Relaxed structures: Pm-3m Ca3SnO(110) on P-1 Te3SeO8(001)

2 cells of Ca3SnO(110) on 2 of Te3SeO8(001), with [001] along [100]; the film is strained by +0.2% and −5.0% in the plane and +1.1% along its normal. The learned potential PET-MAD placed the film on the substrate, for up to three pairs of terminations. DFT then relaxed up to 6 Å on each side of the interface, with the rest of the substrate held and the rest of the film rigid, and the same atoms of each slab alone.

The interface (42 Ca, 78 O, 8 Se, 14 Sn and 24 Te atoms), relaxed in r2SCAN+rVV10:
166
Lattice="4.8199 0 0 -0.0708 12.9231 0 0 0 60.48" pbc="T T F"
O 1.799 0.984 7.497
O 4.173 7.446 7.497
Se 3.031 2.131 7.767
Se 0.585 8.593 7.767
O 2.147 3.495 8.325
O 4.522 9.957 8.325
O 4.732 5.043 8.897
Te 3.139 6.082 8.855
O 2.287 11.505 8.897
Te 0.693 12.543 8.855
O 3.801 1.571 9.169
O 1.355 8.032 9.169
Te 0.901 3.761 10.145
Te 3.275 10.222 10.145
O 1.283 0.805 10.29
O 3.658 7.267 10.29
O 2.183 5.163 10.405
O 4.557 11.625 10.405
Te 2.824 1.002 11.499
O 2.338 2.853 11.547
Te 0.379 7.464 11.499
O 4.712 9.315 11.547
O 0.041 4.709 11.716
O 2.415 11.17 11.716
O 1.693 0.482 12.968
O 4.068 6.943 12.968
O 4.238 2.311 13.09
O 1.793 8.773 13.09
Te 3.732 4.142 13.169
Te 1.287 10.604 13.169
O 4.357 0.017 14.256
O 1.912 6.478 14.256
O 0.45 4.356 14.356
O 2.825 10.818 14.356
Te 0.82 1.391 14.524
Te 3.194 7.853 14.524
O 2.76 3.561 15.481
O 0.315 10.023 15.481
O 1.817 0.091 15.73
O 4.191 6.553 15.73
Te 0.967 5.529 15.781
Te 3.342 11.991 15.781
O 4.395 1.631 16.365
O 1.949 8.092 16.365
Se 3.497 3.005 16.916
Se 1.052 9.466 16.916
O 4.746 4.161 17.16
O 2.301 10.622 17.16
O 1.991 5.749 18.669
O 4.366 12.21 18.669
Se 0.866 0.443 18.913
Se 3.24 6.905 18.913
O 4.788 1.817 19.464
O 2.343 8.279 19.464
Te 0.95 4.381 20.048
Te 3.325 10.842 20.048
O 2.546 3.357 20.099
O 0.101 9.818 20.099
O 3.977 6.348 20.348
O 1.532 12.81 20.348
Te 3.543 2.057 21.304
Te 1.098 8.518 21.304
O 1.467 5.554 21.473
O 3.842 12.015 21.473
O 0.006 3.431 21.573
O 2.38 9.893 21.573
O 0.124 1.137 22.739
Te 3.005 5.767 22.659
O 2.499 7.598 22.739
Te 0.56 12.229 22.659
O 2.67 2.966 22.861
O 0.224 9.428 22.861
O 2.038 0.509 24.215
O 1.806 5.337 24.16
O 4.404 7.101 24.187
Te 3.736 8.964 24.199
O 4.387 11.673 24.187
Te 1.503 2.288 24.259
O 4.332 4.861 25.469
O 0.318 9.221 25.526
O 3.014 2.569 25.563
Te 0.823 6.242 25.608
O 2.397 11.046 25.661
Te 3.687 12.522 25.948
O 2.691 8.319 26.064
O 0.524 1.701 26.814
Te 1.625 9.7 26.781
Te 3.451 3.792 26.927
O 1.867 4.828 26.967
O 4.702 11.496 27.151
O 2.472 0.055 27.635
O 4.761 6.576 28.07
Se 1.331 1.173 28.227
O 2.321 2.662 28.497
Se 3.27 7.264 28.713
O 3.517 9.03 28.818
Ca 0.835 4.737 29.265
Ca 0.191 10.983 29.404
Ca 3.062 2.715 30.752
O 0.6 3.063 30.965
Ca 2.898 9.329 31.042
Sn 3.092 5.997 31.139
Sn 2.868 12.503 31.113
O 0.538 9.455 31.168
Ca 0.603 1.274 32.482
Ca 0.565 7.78 32.65
Ca 0.618 4.473 32.725
Ca 0.515 11.006 32.779
Sn 3.014 3.002 34.366
O 0.595 6.199 34.424
O 0.528 12.691 34.449
Ca 2.939 12.698 34.388
Ca 3 6.226 34.472
Sn 2.962 9.411 34.468
Ca 0.604 1.38 36.112
Ca 0.588 4.609 36.113
Ca 0.569 7.841 36.112
Ca 0.552 11.07 36.113
O 0.596 2.994 37.833
Ca 3.006 2.994 37.833
Sn 2.988 6.225 37.832
O 0.561 9.455 37.833
Ca 2.971 9.456 37.833
Sn 2.953 12.687 37.832
Ca 0.605 1.378 39.553
Ca 0.587 4.61 39.551
Ca 0.57 7.84 39.553
Ca 0.551 11.072 39.551
Sn 3.006 2.994 41.271
O 0.579 6.225 41.272
Ca 2.988 6.225 41.272
Sn 2.97 9.456 41.271
O 0.543 12.686 41.272
Ca 2.953 12.686 41.272
Ca 0.604 1.38 42.991
Ca 0.588 4.609 42.992
Ca 0.569 7.841 42.991
Ca 0.552 11.07 42.992
O 0.596 2.994 44.712
Ca 3.006 2.994 44.712
Sn 2.988 6.225 44.711
O 0.561 9.455 44.712
Ca 2.971 9.456 44.712
Sn 2.953 12.687 44.711
Ca 0.605 1.378 46.432
Ca 0.587 4.61 46.43
Ca 0.57 7.84 46.432
Ca 0.551 11.072 46.43
Sn 3.007 2.974 48.128
O 0.583 6.228 48.118
Ca 2.99 6.246 48.142
Sn 2.972 9.436 48.128
O 0.547 12.69 48.118
Ca 2.955 12.708 48.142
Ca 0.589 4.519 49.723
Ca 0.553 10.981 49.723
Ca 0.607 1.308 50.033
Ca 0.571 7.77 50.033
Sn 2.995 6.143 51.495
Sn 2.96 12.604 51.495
Ca 3.008 2.874 51.649
O 0.601 3.152 51.575
Ca 2.973 9.335 51.649
O 0.566 9.613 51.575
Ca 0.593 4.953 52.939
Ca 0.557 11.415 52.939

The strained slab of Pm-3m Ca3SnO(110) alone (42 Ca, 14 O and 14 Sn atoms), relaxed in r2SCAN+rVV10:
70
Lattice="4.8199 0 0 -0.0708 12.9231 0 0 0 38.4" pbc="T T F"
Ca 0.611 4.96 7.551
Ca 0.576 11.422 7.551
Ca 3.03 2.892 8.863
O 0.617 3.168 8.929
Ca 2.994 9.353 8.863
O 0.582 9.629 8.928
Sn 3.017 6.16 8.975
Sn 2.982 12.622 8.975
Ca 0.631 1.326 10.451
Ca 0.596 7.787 10.451
Ca 0.612 4.53 10.751
Ca 0.577 10.991 10.751
Sn 3.03 2.972 12.334
O 0.603 6.235 12.348
Ca 3.014 6.244 12.34
Sn 2.994 9.434 12.334
O 0.568 12.696 12.348
Ca 2.979 12.706 12.339
Ca 0.63 1.385 14.04
Ca 0.614 4.615 14.042
Ca 0.595 7.847 14.04
Ca 0.578 11.076 14.042
O 0.622 3 15.761
Ca 3.032 3 15.761
Sn 3.014 6.231 15.76
O 0.587 9.461 15.761
Ca 2.996 9.461 15.761
Sn 2.978 12.692 15.76
Ca 0.631 1.384 17.481
Ca 0.612 4.616 17.48
Ca 0.596 7.845 17.481
Ca 0.577 11.078 17.48
Sn 3.031 3 19.2
O 0.604 6.23 19.2
Ca 3.014 6.231 19.201
Sn 2.996 9.461 19.2
O 0.569 12.692 19.2
Ca 2.979 12.692 19.201
Ca 0.63 1.385 20.919
Ca 0.614 4.615 20.921
Ca 0.595 7.847 20.919
Ca 0.578 11.076 20.921
O 0.622 3 22.64
Ca 3.032 3 22.64
Sn 3.014 6.231 22.639
O 0.587 9.461 22.64
Ca 2.996 9.461 22.64
Sn 2.978 12.692 22.639
Ca 0.631 1.384 24.36
Ca 0.612 4.616 24.359
Ca 0.596 7.845 24.36
Ca 0.577 11.078 24.359
O 0.609 6.234 26.046
O 0.573 12.696 26.046
Sn 3.033 2.98 26.056
Ca 3.016 6.252 26.07
Sn 2.998 9.441 26.056
Ca 2.981 12.714 26.07
Ca 0.614 4.525 27.651
Ca 0.579 10.987 27.651
Ca 0.633 1.314 27.962
Ca 0.597 7.776 27.962
Sn 3.021 6.148 29.424
Sn 2.985 12.61 29.424
O 0.627 3.157 29.504
O 0.592 9.619 29.504
Ca 3.034 2.88 29.578
Ca 2.998 9.341 29.578
Ca 0.619 4.959 30.867
Ca 0.583 11.421 30.867
